Relaxed structures: I4/mmm In(101) on P-62m TaN(10-10)

3 cells of In(101) on 2 of TaN(10-10), with [13-1] along [0001]; the film is strained by +4.2% and +1.2% in the plane and −4.5% along its normal. The learned potential PET-MAD placed the film on the substrate, for up to three pairs of terminations. DFT then relaxed up to 6 Å on each side of the interface, with the rest of the substrate held and the rest of the film rigid, and the same atoms of each slab alone.

The strained slab of I4/mmm In(101) alone (In15), relaxed in r2SCAN+rVV10:
15
Lattice="-5.81 0 0 -2.905 -5.1927 0 0 0 24" pbc="T T F"
In -4.877 -4.103 6.882
In -1.972 -2.372 6.882
In -4.877 -0.641 6.882
In -6.843 -4.069 9.513
In -3.938 -2.338 9.513
In -1.033 -0.607 9.513
In -2.986 -4.107 11.995
In -5.891 -2.376 11.995
In -2.986 -0.645 11.995
In -4.935 -4.1 14.516
In -2.03 -2.369 14.516
In -4.935 -0.638 14.516
In -6.891 -4.084 17.15
In -3.986 -2.353 17.15
In -1.081 -0.623 17.15

The interface (In15N18Ta18), relaxed in r2SCAN+rVV10:
51
Lattice="-5.81 0 0 -2.905 -5.1927 0 0 0 38.4" pbc="T T F"
Ta -5.803 -2.547 6.931
Ta -2.898 -2.547 6.931
N -5.807 -0.665 7.069
N -2.902 -0.665 7.069
Ta -4.354 -0.034 8.426
Ta -1.449 -0.034 8.426
N -5.806 -3.564 8.651
N -2.901 -3.564 8.651
N -5.807 -0.995 9.737
N -2.902 -0.995 9.737
Ta -4.355 -2.581 9.961
Ta -1.45 -2.581 9.961
Ta -5.808 -5.181 11.477
Ta -2.903 -5.181 11.477
N -5.808 -3.161 11.455
N -2.903 -3.161 11.455
Ta -4.357 -2.596 12.967
Ta -1.453 -2.596 12.967
N -5.81 -1.02 13.234
N -2.905 -1.02 13.234
N -5.81 -3.611 14.202
N -2.905 -3.61 14.201
Ta -7.262 -5.191 14.459
Ta -4.358 -5.19 14.459
N -5.81 -0.559 15.938
Ta -5.811 -2.605 15.982
Ta -2.907 -2.608 15.987
N -2.905 -0.567 15.954
Ta -4.367 -0.003 17.444
Ta -1.442 -0.004 17.446
N -5.81 -3.637 17.743
N -2.907 -3.627 17.769
N -5.81 -1.028 18.602
N -2.901 -1.01 18.681
Ta -4.38 -2.542 18.897
Ta -1.433 -2.55 18.898
In -5.817 -4.86 20.607
In -2.921 -3.557 21.241
In -5.871 -1.562 21.407
In -2.66 -1.176 23.467
In -5.513 -3.163 23.843
In -8.39 -4.793 23.872
In -4.531 -4.887 26.277
In -7.436 -3.156 26.277
In -4.531 -1.425 26.277
In -6.481 -4.88 28.799
In -3.576 -3.149 28.799
In -6.481 -1.418 28.799
In -8.436 -4.864 31.433
In -5.531 -3.133 31.433
In -2.626 -1.402 31.433

The interface (In15N18Ta18), relaxed in r2SCAN+rVV10:
51
Lattice="-5.81 0 0 -2.905 -5.1927 0 0 0 38.4" pbc="T T F"
N -5.805 -1.078 6.759
N -2.9 -1.078 6.759
Ta -4.352 -2.387 7.14
Ta -1.448 -2.387 7.14
Ta -5.809 -5.175 8.415
Ta -2.904 -5.175 8.415
N -5.806 -3.151 8.504
N -2.901 -3.151 8.504
Ta -4.356 -2.592 10.007
Ta -1.451 -2.592 10.007
N -5.809 -0.996 10.21
N -2.904 -0.996 10.21
N -5.809 -3.608 11.236
N -2.904 -3.608 11.236
Ta -7.262 -5.19 11.477
Ta -4.357 -5.19 11.477
Ta -5.81 -2.596 12.99
Ta -2.905 -2.596 12.99
N -5.81 -0.557 12.99
N -2.905 -0.557 12.99
Ta -4.355 -0.001 14.494
Ta -1.45 -0.001 14.496
N -5.807 -3.617 14.74
N -2.902 -3.617 14.74
N -5.805 -1.002 15.74
N -2.904 -1.002 15.74
Ta -7.258 -2.595 15.97
Ta -4.353 -2.596 15.967
N -5.811 -3.143 17.442
N -2.892 -3.145 17.443
Ta -5.802 -5.181 17.537
Ta -2.906 -5.18 17.537
Ta -4.351 -2.499 18.888
Ta -1.44 -2.525 18.934
N -5.777 -1.105 19.22
N -2.909 -1.113 19.213
In -5.783 -4.472 20.658
In -2.868 -4.448 20.662
In -1.328 -1.628 21.979
In -2.761 -4.717 23.874
In -5.64 -3.466 23.877
In -3.223 -1.427 24.165
In -5.012 -4.875 26.59
In -2.107 -3.144 26.59
In -5.012 -1.413 26.59
In -6.962 -4.868 29.112
In -4.057 -3.138 29.112
In -1.152 -1.407 29.112
In -3.107 -4.852 31.746
In -6.012 -3.122 31.746
In -3.107 -1.391 31.746
